Relaxed structures: amorphous Ge0.9Si0.1O1.22N0.52 on GaN

The learned potential PET-MAD made the insulator by melting and quenching. DFT then relaxed each cell, the stacks only partly.

A periodic stack with two interfaces, and hydrogen caps where the channel is cut (Ga120Ge41H18N146O62Si5), relaxed in r2SCAN:
392
Lattice="9.5674 5.5237 0 -9.5674 5.5237 0 0 0 48.8787" pbc="T T T"
Ga 1.628 2.803 0.004
Ga -1.577 8.322 0.041
Ga -0.017 0.053 0.109
Ga -1.653 2.887 0.079
Ga -3.108 5.39 0.055
Ga 6.338 5.54 0.069
Ga 1.572 8.272 0.12
N -3.147 7.302 0.538
N -3.229 1.876 0.623
N 4.808 4.489 0.555
N -4.798 4.612 0.602
N -6.328 7.319 0.608
N -0.03 7.345 0.62
N -0.039 1.923 0.651
N -7.985 4.634 0.692
N 1.688 4.602 0.696
N 7.952 4.622 0.668
N 3.173 7.328 0.685
N -1.495 4.659 0.784
Ga 4.772 4.578 2.543
Ga -3.198 1.851 2.595
Ga -0.003 1.865 2.599
Ga -7.967 4.611 2.621
Ga -4.793 4.603 2.581
Ga 1.611 4.607 2.598
Ga 7.969 4.607 2.621
Ga 3.19 7.349 2.599
Ga -6.364 7.36 2.567
Ga -3.193 7.36 2.559
Ga -0.006 7.352 2.59
Ga -1.575 4.613 2.665
N 0 0 3.237
N -4.784 2.762 3.237
N -1.595 2.762 3.237
N 1.595 2.762 3.237
N 4.784 2.762 3.237
N -6.378 5.524 3.237
N -3.189 5.524 3.237
N 0 5.524 3.237
N 3.189 5.524 3.237
N 6.378 5.524 3.237
N -1.595 8.286 3.237
N 1.595 8.286 3.237
Ga 0 0 5.194
Ga -4.784 2.762 5.194
Ga -1.595 2.762 5.194
Ga 1.595 2.762 5.194
Ga 4.784 2.762 5.194
Ga -6.378 5.524 5.194
Ga -3.189 5.524 5.194
Ga 0 5.524 5.194
Ga 3.189 5.524 5.194
Ga 6.378 5.524 5.194
Ga -1.595 8.286 5.194
Ga 1.595 8.286 5.194
N -3.189 1.841 5.835
N 0 1.841 5.835
N 3.189 1.841 5.835
N -7.973 4.603 5.835
N -4.784 4.603 5.835
N -1.595 4.603 5.835
N 1.595 4.603 5.835
N 4.784 4.603 5.835
N 7.973 4.603 5.835
N -3.189 7.365 5.835
N 0 7.365 5.835
N 3.189 7.365 5.835
Ga -3.189 1.841 7.792
Ga 0 1.841 7.792
Ga 3.189 1.841 7.792
Ga -7.973 4.603 7.792
Ga -4.784 4.603 7.792
Ga -1.595 4.603 7.792
Ga 1.595 4.603 7.792
Ga 4.784 4.603 7.792
Ga 7.973 4.603 7.792
Ga -3.189 7.365 7.792
Ga 0 7.365 7.792
Ga 3.189 7.365 7.792
N 0 0 8.432
N -4.784 2.762 8.432
N -1.595 2.762 8.432
N 1.595 2.762 8.432
N 4.784 2.762 8.432
N -6.378 5.524 8.432
N -3.189 5.524 8.432
N 0 5.524 8.432
N 3.189 5.524 8.432
N 6.378 5.524 8.432
N -1.595 8.286 8.432
N 1.595 8.286 8.432
Ga 0 0 10.389
Ga -4.784 2.762 10.389
Ga -1.595 2.762 10.389
Ga 1.595 2.762 10.389
Ga 4.784 2.762 10.389
Ga -6.378 5.524 10.389
Ga -3.189 5.524 10.389
Ga 0 5.524 10.389
Ga 3.189 5.524 10.389
Ga 6.378 5.524 10.389
Ga -1.595 8.286 10.389
Ga 1.595 8.286 10.389
N -3.189 1.841 11.029
N 0 1.841 11.029
N 3.189 1.841 11.029
N -7.973 4.603 11.029
N -4.784 4.603 11.029
N -1.595 4.603 11.029
N 1.595 4.603 11.029
N 4.784 4.603 11.029
N 7.973 4.603 11.029
N -3.189 7.365 11.029
N 0 7.365 11.029
N 3.189 7.365 11.029
H -3.189 1.841 12.049
H 0 1.841 12.049
H 3.189 1.841 12.049
H -7.973 4.603 12.049
H -1.595 4.603 12.049
H 4.784 4.603 12.049
H -3.189 7.365 12.049
H 0 7.365 12.049
H 3.189 7.365 12.049
H -3.189 1.841 16.009
H 0 1.841 16.009
H 3.189 1.841 16.009
H -7.973 4.603 16.009
H -1.595 4.603 16.009
H 4.784 4.603 16.009
H -3.189 7.365 16.009
H 0 7.365 16.009
H 3.189 7.365 16.009
N -3.189 1.841 17.029
N 0 1.841 17.029
N 3.189 1.841 17.029
N -7.973 4.603 17.029
N -4.784 4.603 17.029
N -1.595 4.603 17.029
N 1.595 4.603 17.029
N 4.784 4.603 17.029
N 7.973 4.603 17.029
N -3.189 7.365 17.029
N 0 7.365 17.029
N 3.189 7.365 17.029
Ga 0 0 17.669
Ga -4.784 2.762 17.669
Ga -1.595 2.762 17.669
Ga 1.595 2.762 17.669
Ga 4.784 2.762 17.669
Ga -6.378 5.524 17.669
Ga -3.189 5.524 17.669
Ga 0 5.524 17.669
Ga 3.189 5.524 17.669
Ga 6.378 5.524 17.669
Ga -1.595 8.286 17.669
Ga 1.595 8.286 17.669
N 0 0 19.626
N -4.784 2.762 19.626
N -1.595 2.762 19.626
N 1.595 2.762 19.626
N 4.784 2.762 19.626
N -6.378 5.524 19.626
N -3.189 5.524 19.626
N 0 5.524 19.626
N 3.189 5.524 19.626
N 6.378 5.524 19.626
N -1.595 8.286 19.626
N 1.595 8.286 19.626
Ga -3.189 1.841 20.266
Ga 0 1.841 20.266
Ga 3.189 1.841 20.266
Ga -7.973 4.603 20.266
Ga -4.784 4.603 20.266
Ga -1.595 4.603 20.266
Ga 1.595 4.603 20.266
Ga 4.784 4.603 20.266
Ga 7.973 4.603 20.266
Ga -3.189 7.365 20.266
Ga 0 7.365 20.266
Ga 3.189 7.365 20.266
N -3.189 1.841 22.223
N 0 1.841 22.223
N 3.189 1.841 22.223
N -7.973 4.603 22.223
N -4.784 4.603 22.223
N -1.595 4.603 22.223
N 1.595 4.603 22.223
N 4.784 4.603 22.223
N 7.973 4.603 22.223
N -3.189 7.365 22.223
N 0 7.365 22.223
N 3.189 7.365 22.223
Ga 0 0 22.863
Ga -4.784 2.762 22.863
Ga -1.595 2.762 22.863
Ga 1.595 2.762 22.863
Ga 4.784 2.762 22.863
Ga -6.378 5.524 22.863
Ga -3.189 5.524 22.863
Ga 0 5.524 22.863
Ga 3.189 5.524 22.863
Ga 6.378 5.524 22.863
Ga -1.595 8.286 22.863
Ga 1.595 8.286 22.863
N 0 0 24.82
N -4.784 2.762 24.82
N -1.595 2.762 24.82
N 1.595 2.762 24.82
N 4.784 2.762 24.82
N -6.378 5.524 24.82
N -3.189 5.524 24.82
N 0 5.524 24.82
N 3.189 5.524 24.82
N 6.378 5.524 24.82
N -1.595 8.286 24.82
N 1.595 8.286 24.82
Ga 0.002 1.85 25.448
Ga 3.169 1.84 25.436
Ga -4.781 4.612 25.439
Ga 4.777 4.608 25.437
Ga -3.188 7.356 25.436
Ga 6.376 7.365 25.436
Ga -7.968 4.602 25.454
Ga -1.59 4.593 25.477
Ga 1.613 4.621 25.529
Ga 7.957 4.608 25.485
Ga -0.017 7.373 25.505
Ga 3.203 7.359 25.521
N 4.766 4.566 27.339
N -3.23 7.312 27.332
N 6.355 7.369 27.335
N 3.094 1.839 27.376
N 0.011 1.858 27.362
N -7.958 4.594 27.411
N -1.561 4.552 27.435
N 7.925 4.634 27.449
N -4.804 4.66 27.362
N 1.652 4.696 27.531
N -0.067 7.407 27.519
N 3.23 7.388 27.532
Ga -4.829 8.248 27.859
Ga -0.019 0.019 27.976
Ga -1.614 2.683 28.024
Ga -6.363 5.557 27.97
Ga -4.701 2.829 28.086
Ga 1.562 2.809 28.093
Ga -3.17 5.464 28.073
Ga -0.024 5.547 28.079
Ga 6.296 5.558 28.055
Ga -1.759 8.299 28.123
Ga 1.593 8.275 28.066
Ga 3.373 5.567 28.271
O 5.105 6.047 29.476
O -3.941 3.742 29.566
O 4.476 2.633 29.652
O -2.498 6.112 29.665
N -1.705 2.084 29.849
N -9.262 5.657 29.837
O -2.434 8.728 29.785
O 1.719 8.513 29.921
N 1.226 2.934 29.98
O -6.324 5.424 30.09
O 0.081 5.615 30.06
Ge -7.975 4.619 30.421
O 2.93 5.379 30.38
Ge -0.075 1.746 30.559
Si -3.802 8.396 30.578
Ge -2.977 2.945 30.795
Ge 1.414 4.533 30.772
Ge -1.52 5.819 31.029
Ge 4.702 5.727 31.239
O 5.571 4.197 31.493
Ge -5.399 6.022 31.572
O -3.986 7.063 31.621
N 5.324 7.468 31.731
N -1.927 4.197 31.832
O -1.237 7.29 32.01
O 1.3 10.267 32.181
N -0.108 1.819 32.445
O 0.877 4.606 32.447
O -6.632 6.964 32.379
O -5.063 4.611 32.553
Ge -0.532 3.591 32.899
O 4.176 5.502 33.022
Ge 4.494 8.422 33.017
Ge 1.436 1.196 33.219
Ge -1.748 8.043 33.547
O 2.778 8.119 33.513
Ge 1.4 9.161 33.551
O 6.792 3.935 33.924
O -0.118 8.582 34.125
Ge 5.068 4.518 34.182
O -4.051 2.735 34.44
O -2.351 6.675 34.435
O 1.536 2.45 34.459
O -7.801 5.182 34.475
O 4.363 2.975 34.65
O -0.901 4 34.557
Ge -1.649 5.361 35.346
Ge 2.892 2.703 35.52
N 4.642 5.644 35.672
O -0.025 0.749 35.945
Ge 5.404 7.283 35.874
Ge -7.993 5.654 36.237
O -3.014 4.704 36.255
O -0.446 6.109 36.398
O -6.617 6.706 36.414
O 6.981 6.799 36.501
O 2.52 3.912 36.701
O 4.469 8.251 37.009
Si -1.152 0.916 37.105
Ge 3.528 5.289 37.087
O 2.329 6.509 37.525
N 1.74 9.944 37.551
O -2.727 7.108 37.801
O 8.61 4.982 37.907
Ge -3.271 5.399 37.854
O -0.659 2.185 37.959
Ge -6.074 3.806 37.992
Ge -0.994 6.639 37.995
O -4.941 5.154 38.311
O 4.453 5.063 38.546
Si 0.262 9.614 38.552
N 0.156 7.874 38.671
N -1.661 5.039 38.787
Ge 1.866 7.175 39.093
Ge -1.069 3.375 39.155
N 3.076 8.485 39.57
Ge 5.081 4.075 39.89
O -2.41 2.625 40.031
O 0.393 3.229 40.094
O 0.353 10.118 40.11
O 1.545 5.926 40.242
Ge -5.229 3.739 40.809
O 3.674 4.163 41.031
N -3.118 6.742 41.245
Ge 2.328 5.118 41.572
Ge -2.517 2.252 41.717
O 5.813 6.522 41.712
Ge 0.572 2.812 41.766
Ge 0.119 9.581 41.761
O 2.003 1.825 41.959
O 0.839 7.966 42.195
O -1.584 9.666 42.188
N -3.282 6.519 42.303
N -0.878 1.898 42.443
O 1.03 4.351 42.468
N 3.811 8.823 42.541
O -3.083 3.511 42.789
O 3.116 6.105 42.802
N -8.246 4.792 42.895
Ge 4.841 5.992 43.102
Ge 2.143 8.72 43.179
O 5.568 4.427 43.386
Ge -7.578 6.374 43.413
Si 7.174 4.226 43.605
Ge -4.49 3.32 43.87
O -5.992 6.374 44.15
Ge -0.906 1.611 44.265
O -2.3 8.346 44.406
N 5.082 7.079 44.539
N 7.856 5.471 44.602
N 0.853 1.487 44.668
O 2.55 8.646 44.891
N -4.097 4.622 45.079
O -1.579 2.945 45.243
Ge -5.239 5.951 45.713
Ge -2.425 4.382 45.829
O -1.771 6.037 45.756
Ge -2.672 7.537 45.914
Ge 1.68 4.406 46.015
Ge 4.448 6.624 46.216
Ge 1.288 1.121 46.399
Ge 7.913 5.094 46.383
Si 2.729 9.001 46.466
N -4.304 7.219 46.692
N -6.689 5.285 46.754
N 3.348 5.382 46.864
N 4.198 8.263 46.993
O -1.841 8.794 46.979
N -0.174 0.251 47.117
N 1.895 2.654 47.051
O 0.34 5.014 47.126
O 6.374 5.74 47.056
O 1.41 8.503 47.204
O -2.648 4.007 47.533
Ga -4.76 8.135 48.668
Ga -6.413 5.505 48.838
Ga 3.215 5.498 48.771
Ga 4.712 8.297 48.831
Ga 0.1 5.471 48.85

A periodic stack with two interfaces, and hydrogen caps where the channel is cut (Ga120Ge41H18N146O62Si5), relaxed in r2SCAN:
392
Lattice="9.5674 5.5237 0 -9.5674 5.5237 0 0 0 48.1033" pbc="T T T"
Ga 4.714 2.768 0.01
Ga 4.732 8.277 0.034
Ga 1.559 2.768 0.128
Ga -0.008 11.028 0.138
Ga -1.621 2.839 0.179
Ga 6.402 5.528 0.172
N 0.001 7.419 0.506
N -7.94 4.606 0.632
N -4.787 4.622 0.591
N 4.745 4.632 0.583
N -0.061 1.843 0.686
N 3.165 1.835 0.695
N -3.209 1.864 0.7
N 1.54 4.622 0.655
N -1.644 4.686 0.672
N -3.234 7.418 0.664
N 3.13 7.39 0.652
N 7.957 4.595 0.758
Ga 0.009 7.38 2.516
Ga -3.196 1.848 2.635
Ga -0.008 1.838 2.632
Ga -4.78 4.61 2.566
Ga -1.601 4.63 2.604
Ga 1.584 4.614 2.593
Ga 4.771 4.603 2.581
Ga -6.375 7.357 2.618
Ga -3.191 7.372 2.589
Ga 3.172 7.372 2.578
Ga 1.611 10.113 2.579
Ga -1.595 10.116 2.652
N 0 0 3.237
N -4.784 2.762 3.237
N -1.595 2.762 3.237
N 1.595 2.762 3.237
N 4.784 2.762 3.237
N -6.378 5.524 3.237
N -3.189 5.524 3.237
N 0 5.524 3.237
N 3.189 5.524 3.237
N 6.378 5.524 3.237
N -1.595 8.286 3.237
N 1.595 8.286 3.237
Ga 0 0 5.194
Ga -4.784 2.762 5.194
Ga -1.595 2.762 5.194
Ga 1.595 2.762 5.194
Ga 4.784 2.762 5.194
Ga -6.378 5.524 5.194
Ga -3.189 5.524 5.194
Ga 0 5.524 5.194
Ga 3.189 5.524 5.194
Ga 6.378 5.524 5.194
Ga -1.595 8.286 5.194
Ga 1.595 8.286 5.194
N -3.189 1.841 5.835
N 0 1.841 5.835
N 3.189 1.841 5.835
N -7.973 4.603 5.835
N -4.784 4.603 5.835
N -1.595 4.603 5.835
N 1.595 4.603 5.835
N 4.784 4.603 5.835
N 7.973 4.603 5.835
N -3.189 7.365 5.835
N 0 7.365 5.835
N 3.189 7.365 5.835
Ga -3.189 1.841 7.792
Ga 0 1.841 7.792
Ga 3.189 1.841 7.792
Ga -7.973 4.603 7.792
Ga -4.784 4.603 7.792
Ga -1.595 4.603 7.792
Ga 1.595 4.603 7.792
Ga 4.784 4.603 7.792
Ga 7.973 4.603 7.792
Ga -3.189 7.365 7.792
Ga 0 7.365 7.792
Ga 3.189 7.365 7.792
N 0 0 8.432
N -4.784 2.762 8.432
N -1.595 2.762 8.432
N 1.595 2.762 8.432
N 4.784 2.762 8.432
N -6.378 5.524 8.432
N -3.189 5.524 8.432
N 0 5.524 8.432
N 3.189 5.524 8.432
N 6.378 5.524 8.432
N -1.595 8.286 8.432
N 1.595 8.286 8.432
Ga 0 0 10.389
Ga -4.784 2.762 10.389
Ga -1.595 2.762 10.389
Ga 1.595 2.762 10.389
Ga 4.784 2.762 10.389
Ga -6.378 5.524 10.389
Ga -3.189 5.524 10.389
Ga 0 5.524 10.389
Ga 3.189 5.524 10.389
Ga 6.378 5.524 10.389
Ga -1.595 8.286 10.389
Ga 1.595 8.286 10.389
N -3.189 1.841 11.029
N 0 1.841 11.029
N 3.189 1.841 11.029
N -7.973 4.603 11.029
N -4.784 4.603 11.029
N -1.595 4.603 11.029
N 1.595 4.603 11.029
N 4.784 4.603 11.029
N 7.973 4.603 11.029
N -3.189 7.365 11.029
N 0 7.365 11.029
N 3.189 7.365 11.029
H -3.189 1.841 12.049
H 0 1.841 12.049
H 3.189 1.841 12.049
H -7.973 4.603 12.049
H -1.595 4.603 12.049
H 4.784 4.603 12.049
H -3.189 7.365 12.049
H 0 7.365 12.049
H 3.189 7.365 12.049
H -3.189 1.841 16.009
H 0 1.841 16.009
H 3.189 1.841 16.009
H -7.973 4.603 16.009
H -1.595 4.603 16.009
H 4.784 4.603 16.009
H -3.189 7.365 16.009
H 0 7.365 16.009
H 3.189 7.365 16.009
N -3.189 1.841 17.029
N 0 1.841 17.029
N 3.189 1.841 17.029
N -7.973 4.603 17.029
N -4.784 4.603 17.029
N -1.595 4.603 17.029
N 1.595 4.603 17.029
N 4.784 4.603 17.029
N 7.973 4.603 17.029
N -3.189 7.365 17.029
N 0 7.365 17.029
N 3.189 7.365 17.029
Ga 0 0 17.669
Ga -4.784 2.762 17.669
Ga -1.595 2.762 17.669
Ga 1.595 2.762 17.669
Ga 4.784 2.762 17.669
Ga -6.378 5.524 17.669
Ga -3.189 5.524 17.669
Ga 0 5.524 17.669
Ga 3.189 5.524 17.669
Ga 6.378 5.524 17.669
Ga -1.595 8.286 17.669
Ga 1.595 8.286 17.669
N 0 0 19.626
N -4.784 2.762 19.626
N -1.595 2.762 19.626
N 1.595 2.762 19.626
N 4.784 2.762 19.626
N -6.378 5.524 19.626
N -3.189 5.524 19.626
N 0 5.524 19.626
N 3.189 5.524 19.626
N 6.378 5.524 19.626
N -1.595 8.286 19.626
N 1.595 8.286 19.626
Ga -3.189 1.841 20.266
Ga 0 1.841 20.266
Ga 3.189 1.841 20.266
Ga -7.973 4.603 20.266
Ga -4.784 4.603 20.266
Ga -1.595 4.603 20.266
Ga 1.595 4.603 20.266
Ga 4.784 4.603 20.266
Ga 7.973 4.603 20.266
Ga -3.189 7.365 20.266
Ga 0 7.365 20.266
Ga 3.189 7.365 20.266
N -3.189 1.841 22.223
N 0 1.841 22.223
N 3.189 1.841 22.223
N -7.973 4.603 22.223
N -4.784 4.603 22.223
N -1.595 4.603 22.223
N 1.595 4.603 22.223
N 4.784 4.603 22.223
N 7.973 4.603 22.223
N -3.189 7.365 22.223
N 0 7.365 22.223
N 3.189 7.365 22.223
Ga 0 0 22.863
Ga -4.784 2.762 22.863
Ga -1.595 2.762 22.863
Ga 1.595 2.762 22.863
Ga 4.784 2.762 22.863
Ga -6.378 5.524 22.863
Ga -3.189 5.524 22.863
Ga 0 5.524 22.863
Ga 3.189 5.524 22.863
Ga 6.378 5.524 22.863
Ga -1.595 8.286 22.863
Ga 1.595 8.286 22.863
N 0 0 24.82
N -4.784 2.762 24.82
N -1.595 2.762 24.82
N 1.595 2.762 24.82
N 4.784 2.762 24.82
N -6.378 5.524 24.82
N -3.189 5.524 24.82
N 0 5.524 24.82
N 3.189 5.524 24.82
N 6.378 5.524 24.82
N -1.595 8.286 24.82
N 1.595 8.286 24.82
Ga -3.192 1.848 25.413
Ga -4.776 4.598 25.44
Ga -1.591 4.608 25.439
Ga 1.591 4.602 25.444
Ga 0.008 1.824 25.461
Ga 3.192 1.851 25.488
Ga 4.786 4.602 25.454
Ga -3.179 7.378 25.468
Ga 0.004 7.355 25.47
Ga 3.195 7.365 25.487
Ga -1.579 10.117 25.477
Ga 1.588 10.115 25.483
N -3.164 1.857 27.321
N 0.025 1.776 27.405
N -4.74 4.603 27.377
N -1.59 4.592 27.379
N 1.602 4.579 27.356
N 4.826 4.6 27.386
N 0.035 7.298 27.411
N -3.127 7.392 27.423
N -1.541 10.075 27.44
N 1.613 10.074 27.438
N -6.352 7.372 27.486
N 3.247 7.351 27.454
Ga -1.564 2.737 27.906
Ga -6.349 5.487 27.949
Ga 6.423 5.536 27.94
Ga -3.152 5.549 27.987
Ga 3.204 5.482 28.021
Ga -4.719 2.758 28.057
Ga 1.587 2.774 28.064
Ga 0.022 5.446 28.064
Ga -1.493 8.247 28.09
Ga 1.627 8.216 28.11
Ga -4.72 8.307 28.108
Ga 0.02 11.001 28.168
O 6.798 5.946 29.665
O 1.135 2.824 29.849
O -1.494 2.881 29.826
O 3.027 5.043 29.764
O -6.206 5.146 29.819
O -3.409 5.852 29.847
N -4.302 2.983 29.936
O 1.503 7.797 29.889
N 5.1 2.973 29.984
N -0.126 5.222 29.984
N 0.247 10.767 30.068
N -1.245 8.025 30.161
Ge -2.945 1.921 30.515
Si -0.112 3.588 30.543
Ge -4.603 4.66 30.516
Ge 0.28 6.828 30.666
Ge 4.11 4.264 30.844
Ge -7.697 5.925 30.837
Ge -3.026 7.777 30.797
Ge -0.763 9.716 31.128
O 4.903 5.62 31.631
O -2.499 9.599 31.639
O -2.476 1.485 32.143
O -0.348 3.184 32.074
O 3.291 3.47 32.181
O -4.669 4.962 32.191
O -7.414 4.926 32.286
O 0.514 7.002 32.377
O -3.015 7.058 32.359
Ge 6.373 5.434 32.582
O -0.42 10.037 32.852
Si -3.82 5.922 33.195
Ge -8.545 5.209 33.605
Ge 2.915 4.297 33.693
Ge 0.101 3.014 33.788
O -2.699 4.976 33.862
N 3.143 6.129 33.901
Ge 1.272 6.355 33.859
N 1.114 4.517 33.951
N 1.101 1.47 34.13
O -4.854 6.588 34.202
N 6.028 5.342 34.294
O -4.314 2.724 34.572
Ge 4.716 6.577 34.809
N -1.29 2.84 34.996
O 3.514 3.326 34.957
Ge -2.917 3.692 35.029
O 0.544 7.479 34.985
N -8.029 4.663 35.287
Si -5.09 7.627 35.457
Ge -7.788 6.46 35.822
Ge 6.2 4.419 35.965
N -3.688 8.223 36.11
Ge 1.423 8.522 36.105
O 7.936 4.689 36.45
O -6.169 6.776 36.377
O 2.893 7.565 36.442
O -3.27 4.514 36.541
N 4.882 5.774 36.466
Ge -0.763 2.574 36.726
O 0.774 1.783 36.996
O 1.835 4.932 36.992
Ge 3.262 5.953 37.189
O -2.057 1.719 37.54
N -0.698 4.144 37.673
N 0.686 8.694 37.781
Ge -2.372 4.827 38.03
Ge -0.984 9.589 37.972
Ge 0.886 4.582 38.433
O -7.056 5.331 38.616
O -2.345 6.418 38.662
O -2.472 9.074 38.727
O 3.257 5.732 38.944
O 3.64 8.431 38.958
Ge 2.033 9.195 38.994
O -0.299 10.808 39.033
O -4.974 7.412 39.138
Ge -2.51 2.152 39.184
O -3.106 3.786 39.245
Ge -3.22 7.678 39.541
O 5.812 6.549 39.551
O 0.545 5.741 39.741
Ge -6.371 6.568 39.692
Ge 4.152 6.977 39.759
N 1.579 2.033 39.902
N 1.352 3.347 39.851
Ge 0.103 0.863 40.293
O -1.222 1.971 40.356
O 1.675 8.907 40.689
Ge 0.569 4.611 41.113
O -6.217 5.689 41.236
N -2.914 7.906 41.268
O 3.972 6.784 41.491
O -1.08 4.329 41.599
O 4.094 3.945 41.945
Ge -7.491 4.628 41.878
N -9.101 5.528 41.851
O -3.168 2.697 42.034
Ge 5.805 3.552 42.288
O 6.362 5.273 42.337
Ge 3.298 5.394 42.524
N 1.539 5.041 42.583
Si -1.779 3.328 42.681
Ge 5.632 6.799 42.849
O -0.502 2.336 43.145
O 2.598 9.381 43.377
Ge -0.036 0.648 43.459
O -2.061 4.361 43.924
N 4.096 6.36 43.898
O -3.694 8.248 43.88
O 2.694 2.983 44.143
O -2.757 1.68 44.158
O 8.388 5.007 44.191
Ge 1.212 4.046 44.265
N -8.116 6.049 44.47
Ge -7.447 4.447 45.031
Ge 2.57 1.725 45.383
Ge 3.363 7.105 45.439
Ge -3.438 7.668 45.486
Ge -1.829 4.833 45.563
Si -1.463 10.18 45.737
Ge -3.142 1.887 45.78
N 2.061 8.406 45.947
N -3.153 5.913 46.113
O -0.305 5.333 46.225
O -6.388 5.619 46.158
N -2.116 8.693 46.225
O 2.79 5.677 46.289
N 4.814 7.857 46.292
O -5.05 7.974 46.274
O -1.976 3.113 46.399
O 6.999 5.807 46.431
O 1.485 2.527 46.465
O -0.071 10.438 46.513
Ga 1.616 8.337 47.881
Ga -0.033 5.546 48.037
Ga -3.237 5.624 48.037
Ga -6.379 5.547 48.088
Ga 3.11 5.556 48.084
Ga -1.651 8.326 48.051
